Relaxed structures from a DFT study of interstitial Cu at the Σ5 (001) twist grain boundary in diamond-cubic Si

They can include metastable forms and reference structures, such as a clean host or a free molecule. Learned potentials proposed many of the starting structures, and made any amorphous part.

A periodic cell (CuSi252, net moment 1 μB), relaxed in r2SCAN:
253
Lattice="8.6081 8.6081 0 -8.6081 8.6081 0 1.5371 -4.3035 33.903" pbc="T T T"
Si 1.138 3.515 0.179
Si 1.137 12.123 0.179
Si -6.321 10.162 0.419
Si 2.285 10.16 0.417
Si -2.652 10.711 0.688
Si 5.955 10.711 0.686
Si -1.786 5.957 0.911
Si -1.785 14.565 0.912
Si -3.619 7.393 1.308
Si 4.989 7.392 1.307
Si -7.925 8.697 1.304
Si 0.683 8.695 1.305
Si -5.453 5.958 1.696
Si 3.156 5.957 1.697
Si -4.584 10.711 1.922
Si 4.022 10.711 1.918
Si -0.916 1.56 2.187
Si -0.915 10.166 2.191
Si 0.238 3.519 2.429
Si 0.238 12.125 2.43
Si -6.945 7.294 2.923
Si 1.664 7.292 2.924
Si -1.322 5.191 3.046
Si -1.321 13.799 3.047
Si 3.606 4.069 3.059
Si -3.729 8.909 3.14
Si 4.877 8.911 3.137
Si 3.604 12.677 3.055
Si 1.772 3.256 4.253
Si -1.878 9.751 4.284
Si 6.726 9.753 4.278
Si 1.774 11.864 4.253
Si -3.241 4.725 4.358
Si 5.37 4.726 4.362
Si 0.051 6.46 4.381
Si 0.052 15.069 4.38
Si -5.386 8.119 4.461
Si 3.224 8.118 4.46
Si -6.134 9.998 5.637
Si 2.477 9.996 5.637
Si -2.551 2.948 5.687
Si -4.286 6.424 5.689
Si 4.326 6.427 5.691
Si -0.865 8.179 5.682
Si 7.741 8.183 5.674
Si -2.549 11.555 5.691
Si 0.886 4.779 5.776
Si 0.89 13.39 5.775
Si -2.598 7.336 7.039
Si 6.015 7.345 7.04
Si -4.341 10.768 7.017
Si 4.268 10.769 7.018
Si 0.818 0.495 7.052
Si -0.86 3.848 7.068
Si -5.976 5.586 7.096
Si 2.632 5.586 7.092
Si 0.828 9.099 7.057
Si -0.853 12.458 7.068
Si 3.44 3.861 8.432
Si -1.744 5.603 8.382
Si 6.871 5.609 8.376
Si -6.863 7.356 8.377
Si 1.757 7.351 8.385
Si -3.472 9.047 8.397
Si 5.145 9.056 8.404
Si 3.444 12.468 8.436
Si -0.031 2.162 8.479
Si -0.019 10.77 8.478
Si 5.152 4.777 9.747
Si 0.008 6.47 9.705
Si 0.009 15.078 9.71
Si -1.767 1.29 9.823
Si 1.713 3.033 9.803
Si -3.457 4.767 9.762
Si -5.171 8.193 9.784
Si 3.458 8.185 9.794
Si -1.766 9.889 9.797
Si 1.729 11.628 9.812
Si 2.557 1.294 11.137
Si -2.638 3.061 11.124
Si 0.843 4.791 11.123
Si -0.836 8.145 11.122
Si 7.769 8.136 11.138
Si -2.638 11.662 11.078
Si 0.842 13.385 11.12
Si -4.313 6.467 11.157
Si 4.332 6.467 11.175
Si 2.586 9.892 11.153
Si 4.229 2.276 12.447
Si -0.892 3.887 12.443
Si -0.899 12.45 12.415
Si 0.848 0.448 12.521
Si -6.074 5.665 12.509
Si 2.538 5.689 12.501
Si -2.52 7.258 12.497
Si 0.859 9.038 12.513
Si 4.274 10.8 12.507
Si 6.123 7.231 12.559
Si -3.296 9.19 13.642
Si 5.371 9.104 13.741
Si -0.067 2.171 13.82
Si 3.223 3.922 13.842
Si -0.058 10.759 13.796
Si 3.223 12.488 13.837
Si 6.831 5.362 13.945
Si -6.736 7.473 13.913
Si 1.864 7.469 13.924
Si -1.791 5.376 14.034
Cu -2.254 7.541 14.987
Si -4.878 8.317 15.045
Si 5.004 4.539 15.142
Si 3.722 8.299 15.065
Si 1.339 3.39 15.163
Si -3.627 4.482 15.171
Si 1.306 12.017 15.152
Si -1.67 1.313 15.276
Si -1.671 9.933 15.251
Si -0.221 5.034 15.821
Si -0.241 13.701 15.769
Si 0.911 -1.552 16.008
Si 0.916 7.013 16.017
Si -4.023 6.459 16.291
Si 4.588 6.501 16.285
Si -3.167 2.611 16.528
Si 5.444 2.641 16.503
Si -0.686 -0.088 16.897
Si 3.633 1.19 16.907
Si -0.69 8.487 16.882
Si 3.604 9.797 16.907
Si 1.801 2.631 17.298
Si 1.779 11.247 17.287
Si -5.973 6.527 17.522
Si 2.656 6.488 17.521
Si -2.285 7.03 17.799
Si 6.322 7.054 17.787
Si -1.131 5.072 18.049
Si 7.47 5.091 18.021
Si 0.298 1.307 18.521
Si 0.293 9.913 18.52
Si 5.914 3.414 18.641
Si 2.238 13.145 18.637
Si -2.697 3.403 18.655
Si 2.233 4.526 18.659
Si -5.089 8.302 18.748
Si 3.496 8.292 18.74
Si 0.405 13.959 19.837
Si 0.403 5.346 19.862
Si -3.248 7.458 19.899
Si 5.354 7.467 19.88
Si -1.311 2.144 19.983
Si -4.619 3.881 19.961
Si 3.996 3.876 19.963
Si -1.318 10.752 19.972
Si 1.86 0.489 20.062
Si 1.853 9.099 20.063
Si 1.103 -1.391 21.226
Si 1.1 7.222 21.233
Si 2.952 2.182 21.305
Si -3.93 5.655 21.296
Si 4.685 5.66 21.285
Si 6.363 9.044 21.279
Si -2.249 9.05 21.282
Si 2.951 10.79 21.302
Si -0.475 3.82 21.386
Si -0.476 12.432 21.368
Si -0.549 -0.483 22.636
Si -5.723 6.446 22.617
Si 2.89 6.449 22.612
Si -0.553 8.13 22.639
Si 4.641 1.28 22.663
Si 1.266 3.021 22.718
Si -2.23 4.749 22.662
Si 6.382 4.751 22.655
Si 4.644 9.889 22.659
Si 1.262 11.632 22.709
Si 0.356 1.255 23.991
Si -3.111 3.018 24.011
Si 5.497 3.022 24.009
Si 7.217 6.449 24.037
Si -1.393 6.451 24.038
Si -4.857 8.165 23.998
Si 3.752 8.166 23.996
Si 0.355 9.868 23.99
Si -6.525 4.751 24.051
Si 2.088 4.754 24.05
Si -1.374 10.754 25.349
Si 2.053 0.423 25.39
Si -1.372 2.143 25.35
Si -4.811 3.871 25.408
Si 3.8 3.873 25.409
Si 0.341 5.6 25.376
Si 8.947 5.598 25.379
Si -3.133 7.305 25.361
Si 5.477 7.306 25.359
Si 2.053 9.033 25.387
Si 1.193 -1.305 26.737
Si -2.263 0.424 26.706
Si -0.517 3.872 26.725
Si 8.089 3.872 26.727
Si 1.193 7.305 26.735
Si -2.264 9.033 26.704
Si 2.909 2.152 26.764
Si -3.942 5.597 26.753
Si 4.667 5.6 26.753
Si 2.908 10.759 26.765
Si -0.552 -0.457 28.064
Si 4.647 1.277 28.105
Si 1.18 3.039 28.123
Si -2.216 4.739 28.115
Si 6.391 4.739 28.116
Si -5.682 6.452 28.076
Si 2.926 6.454 28.075
Si -0.552 8.152 28.063
Si 4.647 9.885 28.105
Si 1.179 11.646 28.123
Si 0.272 1.273 29.4
Si 0.272 9.88 29.4
Si 3.765 -0.456 29.453
Si -3.106 3.018 29.453
Si 5.501 3.017 29.453
Si -6.522 4.776 29.477
Si 2.086 4.776 29.476
Si -1.353 6.456 29.499
Si 7.255 6.456 29.5
Si 3.764 8.152 29.453
Si 2.013 0.472 30.734
Si 2.013 9.081 30.734
Si -1.415 2.114 30.81
Si 7.192 2.114 30.81
Si -4.825 3.858 30.835
Si 3.782 3.858 30.834
Si -3.147 7.244 30.824
Si 5.46 7.245 30.824
Si 0.434 -2.924 30.884
Si 0.433 5.685 30.884
Si -2.457 0.417 32.148
Si 2.853 2.149 32.133
Si -0.322 3.807 32.052
Si 8.286 3.807 32.052
Si -2.456 9.025 32.148
Si 2.853 10.757 32.133
Si -3.819 5.439 32.23
Si 4.788 5.438 32.229
Si 1.138 -1.053 32.262
Si 1.138 7.556 32.262
Si -1.971 4.603 33.378
Si 6.636 4.602 33.376
Si -0.695 -0.236 33.453
Si 4.233 0.883 33.464
Si -0.695 8.372 33.455
Si 4.232 9.491 33.463
Si 1.242 2.988 33.587
Si 1.242 11.596 33.587

A periodic cell (CuSi252, net moment 1 μB), relaxed in r2SCAN:
253
Lattice="8.6081 8.6081 0 -8.6081 8.6081 0 1.5371 -4.3035 33.903" pbc="T T T"
Si 1.142 3.514 0.183
Si 1.142 12.122 0.182
Si -6.318 10.159 0.421
Si 2.29 10.159 0.422
Si -2.648 10.711 0.692
Si 5.96 10.71 0.692
Si -1.781 5.956 0.915
Si -1.781 14.564 0.914
Si -3.615 7.39 1.309
Si 4.993 7.39 1.31
Si -7.92 8.693 1.308
Si 0.688 8.694 1.309
Si -5.448 5.953 1.7
Si 3.16 5.952 1.702
Si -4.582 10.706 1.924
Si 4.027 10.706 1.924
Si -0.911 1.554 2.193
Si -0.911 10.163 2.193
Si 0.242 3.514 2.433
Si 0.242 12.122 2.432
Si -6.942 7.286 2.926
Si 1.666 7.286 2.927
Si -1.319 5.185 3.05
Si -1.319 13.793 3.049
Si 3.607 4.062 3.062
Si -3.726 8.904 3.142
Si 4.882 8.904 3.142
Si 3.608 12.671 3.06
Si 1.775 3.247 4.256
Si -1.874 9.741 4.285
Si 6.734 9.742 4.285
Si 1.776 11.855 4.255
Si -3.236 4.715 4.363
Si 5.373 4.713 4.363
Si 0.056 6.451 4.385
Si 0.055 15.059 4.383
Si -5.381 8.109 4.462
Si 3.227 8.109 4.463
Si -6.131 9.985 5.64
Si 2.477 9.986 5.64
Si -2.548 2.936 5.693
Si -4.283 6.413 5.691
Si 4.325 6.411 5.69
Si -0.863 8.168 5.684
Si 7.745 8.167 5.684
Si -2.546 11.543 5.693
Si 0.888 4.768 5.781
Si 0.889 13.377 5.779
Si -2.594 7.324 7.042
Si 6.014 7.322 7.04
Si -4.338 10.755 7.019
Si 4.269 10.755 7.019
Si 0.828 0.477 7.061
Si -0.854 3.833 7.074
Si -5.974 5.574 7.096
Si 2.635 5.571 7.096
Si 0.829 9.086 7.061
Si -0.851 12.44 7.072
Si 3.445 3.845 8.435
Si -1.742 5.589 8.384
Si 6.869 5.587 8.381
Si -6.853 7.336 8.39
Si 1.756 7.335 8.387
Si -3.469 9.034 8.4
Si 5.139 9.032 8.397
Si 3.442 12.456 8.434
Si -0.024 2.143 8.485
Si -0.022 10.753 8.486
Si 0.01 6.451 9.709
Si 0.008 15.058 9.71
Si -1.771 1.257 9.806
Si 1.726 3.006 9.809
Si 5.155 4.748 9.759
Si -3.458 4.751 9.76
Si -5.154 8.171 9.8
Si 3.455 8.17 9.797
Si -1.769 9.87 9.808
Si 1.727 11.618 9.812
Si -2.651 3.022 11.095
Si 0.84 4.76 11.118
Si -0.841 8.119 11.132
Si 7.764 8.115 11.135
Si -2.647 11.632 11.103
Si 0.836 13.37 11.126
Si 2.578 1.275 11.156
Si -4.285 6.449 11.178
Si 4.328 6.446 11.172
Si 2.581 9.883 11.152
Si -0.905 3.824 12.409
Si -0.904 12.435 12.427
Si 0.847 0.426 12.512
Si 4.268 2.184 12.506
Si -6.077 5.659 12.506
Si 2.538 5.655 12.495
Si 0.85 9.04 12.508
Si 4.268 10.792 12.503
Si -2.489 7.22 12.552
Si 6.115 7.216 12.558
Si -3.236 9.097 13.731
Si 5.365 9.095 13.733
Si -0.075 2.142 13.809
Si 3.225 3.883 13.837
Si -0.068 10.75 13.819
Si 3.218 12.487 13.835
Si -1.794 5.346 13.93
Si -6.747 7.463 13.914
Si 1.856 7.455 13.893
Si 6.813 5.351 13.954
Si -4.885 8.29 15.049
Si 3.7 8.301 15.041
Si 1.306 3.401 15.141
Si -3.623 4.527 15.135
Si 4.98 4.539 15.156
Si 1.302 12.019 15.155
Si -1.684 1.308 15.274
Si -1.68 9.914 15.274
Si -0.261 5.071 15.746
Si -0.255 13.696 15.772
Si 0.898 -1.56 16.008
Si 0.897 7.026 15.995
Si -4.043 6.49 16.273
Si 4.586 6.529 16.271
Si -3.189 2.632 16.495
Si 5.44 2.64 16.506
Si -0.698 -0.089 16.896
Si 3.616 1.189 16.881
Si -0.694 8.488 16.91
Si 3.588 9.799 16.882
Si 1.78 2.609 17.266
Si 1.777 11.248 17.291
Si -5.975 6.498 17.509
Si 2.636 6.456 17.503
Si -2.304 7.02 17.777
Si 6.31 7.061 17.786
Si -1.171 5.04 17.975
Si 7.457 5.095 18.025
Si 0.284 1.311 18.519
Si 0.287 9.931 18.543
Si -2.728 3.393 18.633
Si 5.912 3.41 18.643
Si 2.239 4.48 18.623
Si -5.111 8.3 18.724
Si 3.491 8.318 18.743
Si 2.216 13.144 18.652
Cu 0.871 7.543 18.801
Si 0.402 5.376 19.758
Si 0.388 13.97 19.846
Si -3.255 7.473 19.87
Si 5.346 7.476 19.88
Si -1.318 2.173 19.971
Si -4.615 3.919 19.956
Si 3.994 3.877 19.96
Si -1.326 10.761 19.995
Si 1.856 0.499 20.054
Si 1.916 9.192 20.152
Si 1.098 -1.376 21.226
Si 2.948 2.19 21.3
Si -3.928 5.688 21.29
Si 4.685 5.665 21.282
Si 1.133 7.26 21.288
Si -2.255 9.048 21.277
Si 6.363 9.066 21.27
Si -0.486 3.882 21.352
Si 2.993 10.882 21.36
Si -0.478 12.446 21.38
Si -0.552 -0.462 22.633
Si -5.725 6.466 22.616
Si 2.92 6.466 22.633
Si -0.555 8.156 22.649
Si 4.638 1.29 22.662
Si 1.256 3.06 22.689
Si -2.23 4.779 22.658
Si 6.379 4.765 22.661
Si 4.668 9.908 22.678
Si 1.255 11.662 22.734
Si 0.356 1.287 23.975
Si -3.094 3.045 24.018
Si 5.498 3.031 24.009
Si 2.09 4.769 24.048
Si -1.388 6.469 24.042
Si 7.219 6.468 24.037
Si -4.857 8.179 24.002
Si 3.771 8.188 24.011
Si 0.355 9.887 24
Si -6.519 4.779 24.063
Si 2.051 0.447 25.383
Si -1.361 2.163 25.355
Si -4.803 3.887 25.411
Si 3.801 3.885 25.408
Si 0.346 5.614 25.378
Si 8.948 5.62 25.384
Si -3.13 7.321 25.364
Si 5.49 7.325 25.372
Si 2.059 9.047 25.39
Si -1.373 10.771 25.358
Si 1.196 -1.281 26.737
Si -2.25 0.442 26.713
Si -0.508 3.888 26.731
Si 8.093 3.889 26.731
Si 1.2 7.318 26.737
Si -2.26 9.046 26.71
Si 2.912 2.165 26.766
Si -3.936 5.612 26.758
Si 4.672 5.612 26.754
Si 2.915 10.773 26.767
Si -0.544 -0.441 28.073
Si 4.65 1.288 28.108
Si 1.187 3.051 28.129
Si -2.211 4.749 28.119
Si 6.394 4.751 28.12
Si -5.68 6.467 28.075
Si 2.932 6.464 28.078
Si -0.547 8.162 28.066
Si 4.653 9.897 28.108
Si 1.184 11.658 28.125
Si 0.281 1.285 29.408
Si 0.278 9.89 29.402
Si 3.769 -0.447 29.456
Si -3.1 3.027 29.457
Si 5.507 3.027 29.457
Si -6.517 4.787 29.478
Si 2.094 4.786 29.481
Si -1.346 6.465 29.502
Si 7.26 6.467 29.503
Si 3.771 8.162 29.455
Si 2.02 0.479 30.74
Si 2.018 9.087 30.736
Si -1.41 2.122 30.815
Si 7.197 2.12 30.812
Si -4.821 3.865 30.836
Si 3.788 3.864 30.839
Si -3.143 7.25 30.826
Si 5.465 7.252 30.828
Si 0.438 -2.918 30.887
Si 0.439 5.691 30.887
Si 2.861 2.153 32.139
Si -0.316 3.812 32.056
Si 8.292 3.811 32.055
Si 2.859 10.761 32.136
Si -2.451 0.422 32.152
Si -3.813 5.442 32.232
Si 4.795 5.443 32.233
Si -2.451 9.029 32.151
Si 1.143 -1.049 32.265
Si 1.144 7.56 32.264
Si -1.967 4.603 33.381
Si 6.642 4.602 33.38
Si -0.691 -0.236 33.458
Si 4.238 0.883 33.468
Si -0.691 8.372 33.457
Si 4.237 9.492 33.466
Si 1.247 2.988 33.591
Si 1.246 11.596 33.59
